Relaxed structures from a DFT study of an N dangling bond (backed by two Si) near the interface of Si3N4 on Si(111)

They can include metastable forms and reference structures, such as a clean host or a free molecule. Learned potentials proposed many of the starting structures, and made any amorphous part.

A periodic cell (H24N83Si172, charge +1), relaxed in r2SCAN:
279
Lattice="11.5491 0 0 0 13.3358 0 -0.9832 0.6514 26.3475" pbc="T T T"
Si 7.429 6.516 0.45
Si 1.612 3.398 0.49
Si 11.144 6.692 0.463
Si 3.617 6.93 0.569
Si 11.225 0.316 0.725
Si 5.277 3.605 0.701
Si 1.792 10.189 0.664
Si 5.687 10.215 0.716
Si 3.491 0.195 0.776
Si 9.32 10.239 0.919
Si 9.347 3.393 0.994
Si 7.495 0.188 1.146
Si 1.644 5.694 1.176
Si 11.319 9.005 1.256
Si 7.475 8.858 1.383
Si 5.446 5.765 1.524
Si 3.688 9.102 1.458
Si 1.575 12.399 1.497
Si 3.485 2.39 1.571
Si 7.261 2.481 1.599
Si 9.324 5.672 1.588
Si 5.467 12.411 1.55
Si 11.326 2.415 1.713
Si 9.436 12.418 1.796
Si 1.673 5.684 3.659
Si 11.326 9.005 3.712
Si 3.639 9.047 3.815
Si 7.45 8.973 3.787
Si 3.559 2.382 3.914
Si 7.387 2.411 3.937
Si 5.514 5.741 3.884
Si 9.354 5.707 3.926
Si 1.636 12.384 3.872
Si 5.487 12.399 3.893
Si 11.308 2.372 4.021
Si 9.429 12.374 4.075
Si 1.694 7.897 4.527
Si 3.567 4.613 4.627
Si 11.319 4.62 4.644
Si 9.399 7.942 4.615
Si 7.424 11.234 4.602
Si 3.576 11.257 4.626
Si 1.672 1.247 4.745
Si 5.486 1.278 4.707
Si 9.331 1.287 4.73
Si 7.418 4.618 4.705
Si 5.525 7.947 4.671
Si 11.334 11.194 4.687
Si 1.696 7.891 6.921
Si -0.253 4.589 7.01
Si 3.59 4.583 7.012
Si 7.44 4.598 7.048
Si 5.515 7.938 7.021
Si 9.379 7.922 6.979
Si -0.232 11.241 7.028
Si 3.601 11.245 6.978
Si 7.417 11.25 6.98
Si 1.682 1.248 7.09
Si 9.338 1.247 7.072
Si 5.514 1.266 7.055
Si -0.232 6.81 7.747
Si 1.689 10.115 7.731
Si 9.353 10.146 7.727
Si 1.656 3.49 7.84
Si 9.357 3.46 7.822
Si 3.603 6.79 7.791
Si 7.432 6.826 7.78
Si 5.514 10.153 7.825
Si 3.614 13.445 7.802
Si -0.263 13.484 7.829
Si 5.529 3.489 7.852
Si 7.407 13.462 7.859
Si -0.226 6.79 10.094
Si 7.407 6.8 10.126
Si 1.688 10.138 10.06
Si 9.35 10.138 10.056
Si 3.638 13.424 10.134
Si 9.337 3.405 10.185
Si 1.65 3.487 10.215
Si 5.564 3.476 10.237
Si 3.627 6.759 10.159
Si 5.526 10.139 10.202
Si -0.257 13.5 10.197
Si 7.399 13.445 10.253
Si 3.61 2.322 10.828
Si 9.35 5.666 10.753
Si -0.26 9.038 10.756
Si 3.568 8.991 10.844
Si 7.478 9.006 10.918
Si 9.369 12.329 10.888
Si 1.695 12.36 10.872
Si 1.685 5.726 10.997
Si -0.283 2.397 11.07
Si 5.541 5.69 11.092
Si 5.482 12.323 11.121
Si 7.437 2.307 11.15
Si 9.294 5.661 13.044
Si 3.601 2.311 13.122
Si -0.27 9.049 13.06
Si 3.51 9.026 13.156
Si 9.373 12.3 13.21
Si 1.673 12.419 13.207
Si 7.46 8.986 13.272
Si 1.763 5.782 13.393
Si -0.321 2.482 13.495
Si 5.561 5.705 13.531
Si 7.444 2.256 13.632
Si 5.428 12.273 13.559
Si 9.445 7.823 13.858
Si -0.2 11.239 13.909
Si 1.663 1.334 14.027
Si -0.297 4.933 14.035
Si 5.445 8.049 14.037
Si 3.623 4.441 14.08
Si 1.565 8.048 14.077
Si 7.473 11.186 14.07
Si 3.406 11.112 14.169
Si 9.508 1.028 14.286
Si 5.3 1.168 14.346
Si 7.578 4.601 14.3
N 9.906 7.33 15.522
H 7.656 11.042 15.545
N 0.161 11.238 15.648
N 1.929 1.456 15.736
N 3.512 3.871 15.691
N 10.821 5.941 15.676
N 5.37 8.654 15.658
H 7.058 2.171 15.795
N 1.09 8.472 15.823
N 3.026 10.482 15.822
N 9.854 13.598 15.858
N 8.02 4.804 15.996
N 4.752 1.212 16.075
Si 3.322 2.236 16.318
H 6.095 8.282 16.27
H 1.514 0.781 16.385
Si 1.371 10.17 16.35
Si -0.265 7.676 16.455
H -0.329 3.208 16.588
Si 9.605 5.013 16.625
Si 4.312 9.581 16.643
Si -0.576 12.421 16.675
N 7.112 2.272 16.808
N 10.265 3.441 16.834
Si 8.767 13.376 17.195
Si 7.053 3.956 17.258
Si 3.994 4.403 17.278
N 7.045 13.03 17.259
Si 5.926 1.154 17.38
H 8.258 8.026 17.424
N 5.595 4.654 17.515
H 3.233 7.644 17.521
H 3.533 12.47 17.586
H 1.95 5.345 17.727
N 5.228 10.586 17.681
N 9.681 11.937 17.679
N 0.656 13.091 17.744
N 3.643 8.53 17.808
N 3.237 2.879 17.895
N 2.896 5.538 18.037
N 1.021 10.448 18.043
Si 6.619 11.524 18.035
N 9.589 5.885 18.099
N 10.867 8.232 18.054
H 0.318 0.599 18.202
Si 9.645 2.747 18.272
Si 9.267 7.508 18.34
N 9.375 1.079 18.418
N 7.859 10.392 18.537
N 3.237 12.195 18.518
N 8.177 3.674 18.612
Si 1.573 11.988 18.733
H 9.862 5.386 18.94
N 5.127 1.449 19.018
H 0.141 3.566 19.146
Si 0.116 9.409 19.077
Si 9.249 11.245 19.149
Si 4.464 11.179 19.184
Si 4.439 8.399 19.309
N -0.598 2.929 19.413
N 6.134 8.14 19.357
H 7.333 1.095 19.539
Si 3.751 2.562 19.458
N 5.896 12.091 19.479
Si 7.341 9.288 19.68
Si 3.072 5.589 19.752
Si 8.695 0.697 19.938
H 1.625 1.748 19.926
N 8.485 7.805 19.946
N 10.357 10.192 20.017
N 3.717 7.133 20.148
Si 7.783 4.201 20.166
Si 5.588 13.603 20.176
N 4.056 4.17 20.271
N 6.597 5.436 20.273
N 4.137 9.835 20.27
N 8.604 12.36 20.319
N 1.2 9.028 20.371
N 2.435 1.981 20.497
N 1.521 6.132 20.531
Si 6.832 7.034 20.457
N 1.519 11.993 20.461
Si 2.213 7.703 20.839
H 9.113 7.894 20.752
N 9.283 4.557 20.913
Si 10.379 3.187 20.995
N 9.174 1.848 21.143
N 6.772 3.257 21.22
Si 5.501 4.432 21.218
N 7.216 9.959 21.219
N 4.382 12.974 21.272
Si 1.377 10.516 21.395
N 6.578 0.674 21.569
Si 2.784 12.531 21.636
Si 7.752 11.576 21.724
N 0.334 3.935 21.774
Si 10.222 10.129 21.8
Si 0.661 5.594 21.901
Si 7.614 1.984 21.97
Si 3.782 9.662 22.045
N 6.548 7.375 22.13
Si 2.079 1.966 22.212
N 2.744 8.27 22.382
N 2.76 10.953 22.352
Si 9.428 5.063 22.513
N 10.707 6.233 22.512
N 0.16 10.463 22.531
Si 6.622 8.993 22.551
N 9.131 11.197 22.612
Si 5.5 13.159 22.58
N 9.617 8.724 22.761
N 2.432 13.689 22.783
N 5.185 5.011 22.86
N 6.54 11.911 23.014
H 2.601 5.489 23.109
N 5.096 9.562 23.069
N 0.601 1.936 23.182
N 3.339 2.709 23.243
N 8.054 5.519 23.313
N 1.684 5.899 23.283
N 9.953 3.634 23.389
Si 6.46 6.132 23.382
Si 0.103 3.542 23.482
Si 10.488 7.497 23.65
N 7.82 1.922 23.664
Si 1.982 7.557 23.78
Si 8.917 9.948 23.804
N 4.971 0.594 24.018
Si 3.306 1.095 24.038
Si 4.395 3.872 23.997
N 0.433 8.226 24.134
N 7.301 9.551 24.087
Si 5.955 10.671 24.078
Si 0.209 9.965 24.188
Si 6.366 1.551 24.563
Si 9.131 2.687 24.58
Si 0.589 1.722 24.893
N 5.616 3.015 24.862
N 10.189 10.193 24.913
Si 8.356 5.716 24.997
H 3.92 7.969 24.97
H 2.06 11.193 24.985
N 6.731 6.465 25.145
N 9.685 6.889 25.123
N 0.633 3.502 25.156
H 6.299 3.692 25.199
N 2.971 7.667 25.174
H 4.951 12.27 25.226
N 10.355 1.479 25.344
H 3.328 5.555 25.324
N 1.155 10.845 25.276
H 10.152 11.123 25.314
N 2.165 1.01 25.386
N 3.864 4.698 25.389
N 5.059 11.266 25.379
N 8.547 4.051 25.59
H 7.672 13.339 25.592
H 8.143 11.283 25.83
N 7.079 0.779 25.86

A periodic cell (H24N83Si172, net moment 1 μB), relaxed in r2SCAN:
279
Lattice="11.5491 0 0 0 13.3358 0 -0.9832 0.6514 26.3475" pbc="T T T"
Si 7.428 6.507 0.447
Si 1.612 3.39 0.489
Si 11.141 6.683 0.461
Si 3.616 6.925 0.561
Si 11.223 0.311 0.728
Si 5.275 3.6 0.697
Si 1.789 10.183 0.653
Si 5.687 10.209 0.71
Si 3.491 0.188 0.77
Si 9.319 10.237 0.919
Si 9.342 3.387 0.999
Si 7.492 0.183 1.143
Si 1.643 5.69 1.174
Si 11.317 9 1.25
Si 7.474 8.854 1.382
Si 5.443 5.762 1.521
Si 3.686 9.099 1.452
Si 1.573 12.395 1.491
Si 5.465 12.407 1.544
Si 3.485 2.385 1.569
Si 7.258 2.476 1.601
Si 9.322 5.667 1.59
Si 11.324 2.412 1.715
Si 9.433 12.418 1.799
Si 1.671 5.691 3.659
Si 11.325 9.013 3.709
Si 7.449 8.981 3.785
Si 3.637 9.052 3.812
Si 3.557 2.389 3.912
Si 7.385 2.418 3.938
Si 5.512 5.747 3.883
Si 9.352 5.715 3.926
Si 1.631 12.394 3.862
Si 5.484 12.409 3.885
Si 11.305 2.381 4.023
Si 9.426 12.387 4.078
Si 1.691 7.905 4.53
Si 3.565 4.621 4.629
Si 11.317 4.63 4.648
Si 9.399 7.951 4.617
Si 7.42 11.246 4.599
Si 3.571 11.269 4.611
Si 1.67 1.255 4.743
Si 5.484 1.286 4.708
Si 9.329 1.302 4.743
Si 7.417 4.625 4.707
Si 5.525 7.953 4.673
Si 11.332 11.206 4.683
Si 1.694 7.905 6.925
Si -0.256 4.607 7.014
Si 3.587 4.598 7.015
Si 7.441 4.612 7.049
Si 9.379 7.938 6.981
Si 5.518 7.95 7.025
Si -0.233 11.263 7.021
Si 3.592 11.268 6.956
Si 7.412 11.271 6.973
Si 1.678 1.266 7.087
Si 5.511 1.284 7.057
Si 9.336 1.276 7.089
Si 1.689 10.137 7.721
Si 9.352 10.17 7.715
Si 1.654 3.507 7.845
Si -0.235 6.825 7.757
Si 3.604 6.806 7.797
Si 7.438 6.835 7.79
Si 5.499 10.178 7.802
Si -0.264 13.506 7.838
Si 3.61 13.464 7.799
Si 5.529 3.509 7.858
Si 9.357 3.492 7.854
Si 7.405 13.482 7.864
Si 1.686 10.165 10.045
Si 9.35 10.168 10.037
Si -0.232 6.811 10.104
Si 7.418 6.816 10.138
Si 3.632 13.451 10.131
Si 1.645 3.511 10.22
Si 5.566 3.503 10.243
Si 9.343 3.459 10.228
Si 3.627 6.777 10.165
Si 5.499 10.174 10.167
Si -0.258 13.536 10.207
Si 7.397 13.471 10.257
Si -0.256 9.068 10.733
Si 3.61 2.349 10.828
Si 3.56 9.014 10.843
Si 7.453 9.048 10.848
Si 9.363 5.72 10.867
Si 1.693 12.384 10.876
Si 9.371 12.357 10.891
Si 1.685 5.748 11.006
Si -0.279 2.43 11.109
Si 5.55 5.717 11.11
Si 5.474 12.348 11.117
Si 7.444 2.338 11.161
Si -0.291 9.07 13.021
Si 3.604 2.341 13.122
Si 9.357 5.785 13.177
Si 3.469 9.04 13.154
Si 7.405 9.048 13.163
Si 9.373 12.327 13.212
Si 1.667 12.443 13.21
Si 1.78 5.808 13.39
Si -0.308 2.563 13.535
Si 7.464 2.293 13.634
Si 5.591 5.732 13.553
Si 5.407 12.298 13.554
Si -0.198 11.246 13.899
Si 1.667 1.36 14.027
Si 5.437 8.095 14.009
Si 9.381 8.05 13.982
Si 7.456 11.217 14.039
Si 3.648 4.47 14.083
Si 1.528 8.066 14.088
Si -0.228 5.044 14.235
Si 3.391 11.12 14.181
Si 9.541 1.057 14.3
Si 5.315 1.198 14.338
Si 7.645 4.655 14.334
H 7.635 11.024 15.507
N 9.666 8.072 15.62
N 5.407 8.731 15.617
N 0.162 11.231 15.629
N 1.949 1.445 15.734
N 3.525 3.872 15.684
H 7.094 2.148 15.786
N -0.467 5.799 15.849
N 1.045 8.433 15.801
N 3.004 10.456 15.817
N 9.853 13.583 15.856
N 8.096 4.801 16.022
N 4.772 1.224 16.064
H 6.219 8.474 16.177
Si 3.335 2.236 16.312
Si -0.437 7.62 16.304
Si 1.33 10.104 16.33
H 1.524 0.772 16.38
Si 9.729 5.003 16.628
Si 4.31 9.578 16.631
H -0.309 3.169 16.673
Si -0.579 12.393 16.666
N 7.147 2.253 16.799
N 10.259 3.368 16.835
Si 8.77 13.357 17.197
Si 7.102 3.946 17.254
Si 4.021 4.396 17.272
N 7.046 13.013 17.261
Si 5.945 1.15 17.372
N 5.627 4.624 17.492
H 3.224 7.635 17.505
H 8.151 7.924 17.526
H 3.519 12.434 17.578
H 1.987 5.438 17.66
N 5.224 10.577 17.677
N 9.678 11.914 17.672
N 0.655 13.06 17.733
N 3.664 8.508 17.788
N 3.253 2.871 17.888
N 2.928 5.527 18.03
N 0.999 10.402 18.029
Si 6.619 11.506 18.037
N 9.549 5.824 18.129
N 10.862 8.141 18.058
H 0.307 0.555 18.208
Si 9.636 2.714 18.277
Si 9.264 7.465 18.337
N 9.381 1.042 18.431
N 7.852 10.371 18.537
N 3.224 12.164 18.511
N 8.165 3.611 18.636
Si 1.558 11.938 18.713
H 10.089 5.431 18.893
N 5.133 1.435 19.012
Si 0.09 9.329 19.04
H 0.15 3.523 19.139
Si 9.251 11.213 19.139
Si 4.459 11.159 19.177
Si 4.442 8.377 19.298
Si 3.759 2.552 19.45
N -0.597 2.898 19.415
N 6.132 8.12 19.369
H 7.336 1.066 19.548
N 5.891 12.073 19.48
Si 3.073 5.575 19.74
Si 7.356 9.253 19.676
Si 8.698 0.666 19.944
H 1.641 1.704 19.916
N 8.482 7.777 19.974
N 10.35 10.157 20.01
N 3.71 7.12 20.143
Si 7.789 4.185 20.167
Si 5.587 13.588 20.17
N 4.06 4.157 20.266
N 6.601 5.418 20.278
N 4.131 9.815 20.262
N 8.603 12.329 20.318
N 1.189 9.001 20.359
N 1.509 11.968 20.447
N 2.438 1.971 20.49
N 1.523 6.106 20.531
Si 6.842 7.016 20.458
Si 2.205 7.685 20.828
H 9.104 7.867 20.782
N 9.284 4.525 20.93
Si 10.378 3.162 20.988
N 9.176 1.819 21.152
N 6.775 3.244 21.23
Si 5.504 4.415 21.214
N 7.21 9.935 21.216
N 4.374 12.959 21.267
Si 1.365 10.488 21.373
N 6.568 0.663 21.57
Si 2.773 12.508 21.621
Si 7.75 11.547 21.714
N 0.334 3.911 21.781
Si 10.216 10.102 21.786
Si 0.663 5.572 21.9
Si 7.614 1.966 21.968
Si 3.775 9.645 22.032
N 6.538 7.355 22.136
Si 2.071 1.953 22.203
N 2.747 10.932 22.34
N 2.738 8.252 22.376
Si 9.428 5.039 22.52
N -0.839 6.208 22.52
Si 6.612 8.974 22.544
N 0.153 10.438 22.521
N 9.128 11.171 22.607
Si 5.493 13.14 22.572
N 9.613 8.699 22.763
N 2.423 13.671 22.771
N 5.182 4.992 22.862
N 6.538 11.895 23.008
H 2.607 5.482 23.099
N 5.086 9.549 23.064
N 0.597 1.918 23.187
N 3.333 2.692 23.241
N 8.052 5.504 23.317
N 1.686 5.881 23.283
N 9.953 3.625 23.413
Si 6.456 6.115 23.379
Si 0.1 3.525 23.486
Si 10.487 7.477 23.649
N 7.815 1.909 23.666
Si 1.979 7.543 23.772
Si 8.912 9.925 23.796
Si 3.3 1.075 24.026
Si 4.39 3.855 23.992
N 4.965 13.91 24.014
N 0.431 8.208 24.137
N 7.293 9.534 24.085
Si 5.95 10.655 24.069
Si 0.202 9.947 24.177
Si 6.359 1.533 24.556
Si 9.123 2.674 24.585
Si 0.587 1.706 24.895
N 5.606 2.994 24.865
N 10.183 10.176 24.91
Si 8.351 5.702 24.997
H 3.917 7.962 24.963
H 2.048 11.185 24.968
N 6.728 6.452 25.148
N 9.681 6.873 25.127
N 0.637 3.486 25.161
H 6.292 3.67 25.198
N 2.97 7.658 25.169
H 4.945 12.258 25.214
N 10.35 1.468 25.35
H 3.334 5.548 25.316
N 1.147 10.833 25.266
H 10.146 11.112 25.297
N 2.164 0.992 25.382
N 3.863 4.687 25.385
N 5.058 11.255 25.374
N 8.535 4.038 25.598
H 7.666 13.326 25.593
H 8.142 11.283 25.832
N 7.072 0.766 25.858

A periodic cell (H24N83Si172, charge +1), relaxed in r2SCAN:
279
Lattice="11.5491 0 0 0 13.3358 0 -0.9832 0.6514 26.3475" pbc="T T T"
Si 7.432 6.507 0.445
Si 1.614 3.393 0.488
Si 11.143 6.685 0.459
Si 3.617 6.928 0.561
Si 11.222 0.314 0.726
Si 5.276 3.603 0.693
Si 1.792 10.185 0.652
Si 5.689 10.213 0.71
Si 3.49 0.191 0.769
Si 9.32 10.24 0.918
Si 9.344 3.389 0.999
Si 7.493 0.186 1.143
Si 1.646 5.693 1.174
Si 11.319 9.004 1.242
Si 7.477 8.856 1.381
Si 5.448 5.765 1.52
Si 3.691 9.102 1.454
Si 1.575 12.398 1.492
Si 5.467 12.411 1.545
Si 3.489 2.389 1.569
Si 7.26 2.48 1.601
Si 9.327 5.67 1.592
Si 11.328 2.416 1.715
Si 9.436 12.421 1.798
Si 1.671 5.693 3.656
Si 11.326 9.014 3.703
Si 7.45 8.982 3.782
Si 3.638 9.053 3.811
Si 3.558 2.391 3.91
Si 7.386 2.42 3.936
Si 5.513 5.749 3.88
Si 9.353 5.717 3.926
Si 1.631 12.395 3.861
Si 5.484 12.411 3.884
Si 11.305 2.383 4.021
Si 9.427 12.388 4.076
Si 1.693 7.907 4.529
Si 3.567 4.624 4.627
Si 11.32 4.633 4.648
Si 9.402 7.955 4.616
Si 7.423 11.248 4.598
Si 3.574 11.271 4.612
Si 1.672 1.258 4.741
Si 5.487 1.289 4.708
Si 9.33 1.304 4.742
Si 7.419 4.627 4.705
Si 5.529 7.956 4.671
Si 11.334 11.206 4.681
Si 1.693 7.905 6.921
Si -0.256 4.607 7.012
Si 3.587 4.599 7.011
Si 7.441 4.612 7.045
Si 9.379 7.938 6.978
Si 5.518 7.95 7.022
Si -0.233 11.263 7.018
Si 3.592 11.268 6.955
Si 7.411 11.271 6.97
Si 1.679 1.267 7.084
Si 5.511 1.285 7.054
Si 9.337 1.275 7.087
Si 1.693 10.137 7.721
Si 9.354 10.173 7.715
Si 1.656 3.509 7.844
Si -0.233 6.827 7.757
Si 3.606 6.808 7.795
Si 7.441 6.835 7.788
Si 5.503 10.178 7.803
Si -0.262 13.507 7.836
Si 3.613 13.465 7.799
Si 5.531 3.51 7.857
Si 9.359 3.494 7.852
Si 7.407 13.483 7.864
Si 1.687 10.165 10.043
Si 9.35 10.169 10.035
Si -0.233 6.811 10.101
Si 7.415 6.813 10.134
Si 3.634 13.45 10.129
Si 1.644 3.511 10.217
Si 5.565 3.503 10.24
Si 9.341 3.454 10.223
Si 3.625 6.776 10.16
Si 5.498 10.173 10.166
Si -0.258 13.536 10.202
Si 7.396 13.469 10.254
Si -0.251 9.071 10.736
Si 3.612 2.349 10.831
Si 3.565 9.013 10.848
Si 7.459 9.045 10.85
Si 9.367 5.719 10.87
Si 1.698 12.386 10.877
Si 9.374 12.36 10.896
Si 1.686 5.749 11.006
Si -0.276 2.432 11.109
Si 5.551 5.717 11.112
Si 5.478 12.347 11.12
Si 7.446 2.338 11.163
Si -0.295 9.076 13.021
Si 3.603 2.336 13.122
Si 9.347 5.774 13.175
Si 3.463 9.041 13.156
Si 7.399 9.04 13.161
Si 9.369 12.323 13.214
Si 1.669 12.442 13.207
Si 1.777 5.814 13.385
Si -0.313 2.561 13.529
Si 7.459 2.286 13.63
Si 5.585 5.733 13.551
Si 5.408 12.291 13.553
Si -0.19 11.253 13.91
Si 1.674 1.36 14.037
Si 9.393 8.05 13.992
Si 5.437 8.098 14.02
Si 7.465 11.208 14.049
Si 3.652 4.466 14.09
Si 1.529 8.073 14.102
Si -0.223 5.061 14.25
Si 3.396 11.12 14.192
Si 9.55 1.057 14.313
Si 5.319 1.196 14.348
Si 7.649 4.655 14.346
H 7.648 11.018 15.515
N 9.667 8.059 15.623
N 5.413 8.739 15.623
N 0.166 11.236 15.634
N 1.952 1.444 15.739
N 3.524 3.874 15.687
H 7.09 2.155 15.788
N 1.045 8.44 15.807
N 3.007 10.46 15.82
N -0.463 5.804 15.856
N 9.857 13.586 15.862
N 8.1 4.803 16.026
N 4.775 1.226 16.066
H 6.224 8.482 16.183
Si 3.337 2.239 16.32
Si -0.435 7.628 16.32
Si 1.334 10.11 16.341
H 1.52 0.779 16.39
Si 9.732 5.006 16.64
Si 4.314 9.582 16.641
H -0.303 3.179 16.687
Si -0.574 12.397 16.678
N 7.146 2.258 16.799
N 10.262 3.371 16.837
Si 8.771 13.359 17.204
Si 7.103 3.948 17.26
Si 4.021 4.402 17.278
N 7.048 13.016 17.261
Si 5.948 1.153 17.38
N 5.629 4.632 17.485
H 3.229 7.636 17.511
H 8.159 7.932 17.53
H 3.522 12.439 17.582
H 1.986 5.439 17.666
N 5.226 10.583 17.682
N 9.679 11.916 17.676
N 0.659 13.069 17.738
N 3.666 8.511 17.792
N 3.257 2.876 17.891
N 2.928 5.533 18.032
N 0.999 10.41 18.034
Si 6.621 11.51 18.044
N 9.554 5.829 18.136
N 10.864 8.148 18.063
H 0.305 0.56 18.216
Si 9.638 2.717 18.282
Si 9.265 7.469 18.35
N 9.382 1.046 18.434
N 7.854 10.374 18.541
N 3.226 12.168 18.515
N 8.166 3.616 18.638
Si 1.562 11.945 18.721
H 10.069 5.425 18.912
N 5.134 1.439 19.014
Si 0.092 9.336 19.049
H 0.152 3.528 19.144
Si 9.252 11.216 19.145
Si 4.461 11.165 19.185
Si 4.444 8.382 19.304
N -0.595 2.902 19.418
N 6.134 8.124 19.371
H 7.337 1.07 19.549
Si 3.759 2.556 19.456
N 5.893 12.079 19.484
Si 3.074 5.58 19.744
Si 7.356 9.258 19.681
Si 8.7 0.669 19.949
H 1.647 1.693 19.919
N 8.484 7.781 19.98
N 10.352 10.161 20.014
N 3.712 7.124 20.147
Si 7.79 4.189 20.171
Si 5.589 13.593 20.175
N 4.062 4.161 20.267
N 6.602 5.421 20.278
N 4.133 9.82 20.267
N 8.605 12.333 20.322
N 1.193 9.006 20.363
N 2.439 1.976 20.492
N 1.524 6.111 20.532
Si 6.842 7.019 20.462
N 1.511 11.974 20.452
Si 2.207 7.689 20.832
H 9.104 7.871 20.791
N 9.286 4.53 20.93
Si 10.38 3.166 20.992
N 9.177 1.824 21.155
N 6.776 3.247 21.231
Si 5.505 4.419 21.216
N 7.212 9.94 21.221
N 4.376 12.962 21.27
Si 1.368 10.492 21.379
N 6.57 0.667 21.574
Si 2.775 12.513 21.627
Si 7.752 11.552 21.72
N 0.336 3.915 21.782
Si 10.218 10.107 21.791
Si 0.664 5.577 21.901
Si 7.614 1.971 21.971
Si 3.776 9.65 22.038
N 6.538 7.359 22.138
Si 2.071 1.959 22.205
N 2.75 10.937 22.345
N 2.739 8.256 22.379
Si 9.429 5.045 22.52
N -0.838 6.213 22.521
Si 6.613 8.978 22.549
N 0.155 10.442 22.525
N 9.13 11.176 22.612
Si 5.495 13.144 22.575
N 9.614 8.704 22.767
N 2.424 13.677 22.774
N 5.183 4.996 22.863
N 6.54 11.899 23.013
H 2.608 5.487 23.099
N 5.088 9.552 23.07
N 0.597 1.923 23.188
N 3.332 2.698 23.243
N 8.053 5.508 23.317
N 1.687 5.885 23.286
N 9.954 3.63 23.414
Si 6.456 6.119 23.38
Si 0.102 3.53 23.487
Si 10.489 7.481 23.65
N 7.815 1.916 23.669
Si 1.98 7.547 23.774
Si 8.913 9.93 23.801
Si 3.301 1.081 24.027
Si 4.39 3.86 23.993
N 4.965 13.915 24.017
N 0.431 8.212 24.142
N 7.295 9.538 24.09
Si 5.952 10.659 24.073
Si 0.204 9.951 24.18
Si 6.359 1.539 24.559
Si 9.124 2.679 24.585
Si 0.587 1.71 24.895
N 5.605 3 24.871
N 10.185 10.183 24.916
Si 8.353 5.706 24.995
H 3.917 7.972 24.963
H 2.05 11.192 24.968
N 6.729 6.454 25.149
N 9.682 6.876 25.128
N 0.638 3.49 25.163
H 6.293 3.678 25.197
N 2.971 7.663 25.171
H 4.943 12.262 25.215
H 3.33 5.553 25.316
N 1.151 10.837 25.268
H 10.15 11.125 25.289
N 2.164 0.997 25.383
N 10.351 1.472 25.352
N 3.862 4.693 25.386
N 5.06 11.26 25.378
N 8.537 4.043 25.6
H 7.665 13.33 25.592
H 8.138 11.288 25.832
N 7.073 0.771 25.86
